Relaxed structures from a DFT study of gaseous Y(MeCp)3; name: tris(methylcyclopentadienyl)yttrium

They can include metastable forms and fragments. An ion may have rearranged or come apart. Learned potentials proposed many of the starting structures.

The neutral form of Y(MeCp)3 (18 C, 21 H and 1 Y atoms, singlet), relaxed in ωB97X-D3(BJ):
40
pbc="F F F"
Y 0.587 -0.042 -0.419
C -1.018 -0.464 -2.537
C -1.724 0.394 -1.662
C -3.017 0.092 -0.95
C -1.031 1.637 -1.644
C 0.103 1.532 -2.48
C 0.123 0.219 -3.02
H -1.297 -1.489 -2.779
H -3.885 0.429 -1.541
H -3.139 -0.988 -0.775
H -3.072 0.603 0.026
H -1.343 2.522 -1.088
H 0.836 2.316 -2.676
H 0.861 -0.178 -3.72
C 1.222 2.47 0.305
C 0.587 1.878 1.422
C -0.716 2.301 2.049
C 1.452 0.854 1.902
C 2.593 0.804 1.07
C 2.443 1.795 0.066
H 0.824 3.295 -0.284
H -0.547 3.016 2.871
H -1.26 1.441 2.474
H -1.376 2.792 1.318
H 1.262 0.231 2.776
H 3.439 0.124 1.177
H 3.16 2.027 -0.723
C -0.36 -2.497 -0.3
C 0.023 -2.195 1.037
C -0.906 -2.065 2.216
C 1.436 -2.123 1.059
C 1.922 -2.33 -0.254
C 0.806 -2.582 -1.094
H -1.385 -2.65 -0.639
H -0.462 -1.452 3.015
H -1.865 -1.605 1.928
H -1.137 -3.053 2.65
H 2.045 -1.918 1.939
H 2.971 -2.34 -0.556
H 0.844 -2.801 -2.161

The cation of Y(MeCp)3 (18 C, 21 H and 1 Y atoms, charge +1, doublet), relaxed in ωB97X-D3(BJ):
40
pbc="F F F"
Y 0.182 -0.075 0.17
C -1.02 1.692 1.87
C -0.378 2.587 0.928
C -1.039 3.709 0.202
C 1.032 2.372 1.03
C 1.261 1.494 2.093
C -0.03 1.056 2.606
H -2.096 1.628 2.04
H -2.022 3.431 -0.201
H -1.206 4.532 0.919
H -0.407 4.104 -0.605
H 1.793 2.917 0.468
H 2.233 1.228 2.508
H -0.183 0.391 3.457
C -1.872 0.764 -1.175
C -1.893 -0.65 -1.279
C -2.955 -1.571 -0.739
C -0.761 -1.029 -2.05
C -0.033 0.14 -2.399
C -0.724 1.253 -1.871
H -2.646 1.365 -0.699
H -2.549 -2.567 -0.507
H -3.42 -1.165 0.173
H -3.757 -1.708 -1.481
H -0.523 -2.045 -2.361
H 0.87 0.174 -3.011
H -0.457 2.297 -2.026
C 2.419 -1.27 0.792
C 1.886 -1.995 -0.299
C 2.536 -2.184 -1.642
C 0.684 -2.622 0.162
C 0.486 -2.282 1.519
C 1.569 -1.459 1.921
H 3.361 -0.719 0.784
H 3.126 -1.303 -1.936
H 3.226 -3.042 -1.605
H 1.8 -2.39 -2.432
H 0.059 -3.298 -0.421
H -0.321 -2.64 2.161
H 1.767 -1.119 2.937

The anion of Y(MeCp)3 (18 C, 21 H and 1 Y atoms, charge -1, doublet), relaxed in ωB97X-D3(BJ):
40
pbc="F F F"
Y 0.251 0.036 0.097
C 1.32 -0.353 2.536
C 0.978 -1.671 2.127
C -0.027 -2.561 2.807
C 1.808 -2.004 1.034
C 2.669 -0.905 0.76
C 2.385 0.102 1.716
H 0.875 0.184 3.377
H 0.432 -3.113 3.647
H -0.865 -1.972 3.213
H -0.448 -3.306 2.115
H 1.782 -2.942 0.477
H 3.44 -0.869 -0.012
H 2.881 1.068 1.792
C 1.644 2.29 -0.457
C 0.808 2.073 -1.584
C 1.261 1.788 -2.992
C -0.527 2.297 -1.159
C -0.522 2.612 0.227
C 0.831 2.62 0.652
H 2.73 2.178 -0.452
H 1.3 2.71 -3.602
H 2.267 1.339 -2.997
H 0.584 1.083 -3.5
H -1.407 2.238 -1.797
H -1.393 2.846 0.84
H 1.175 2.8 1.672
C -1.93 -1.549 0.132
C -2.318 -0.475 -0.715
C -3.427 0.501 -0.43
C -1.526 -0.552 -1.883
C -0.639 -1.659 -1.767
C -0.919 -2.291 -0.528
H -2.373 -1.775 1.103
H -3.252 1.474 -0.914
H -3.52 0.683 0.653
H -4.4 0.122 -0.793
H -1.574 0.136 -2.728
H 0.074 -1.996 -2.522
H -0.428 -3.184 -0.144
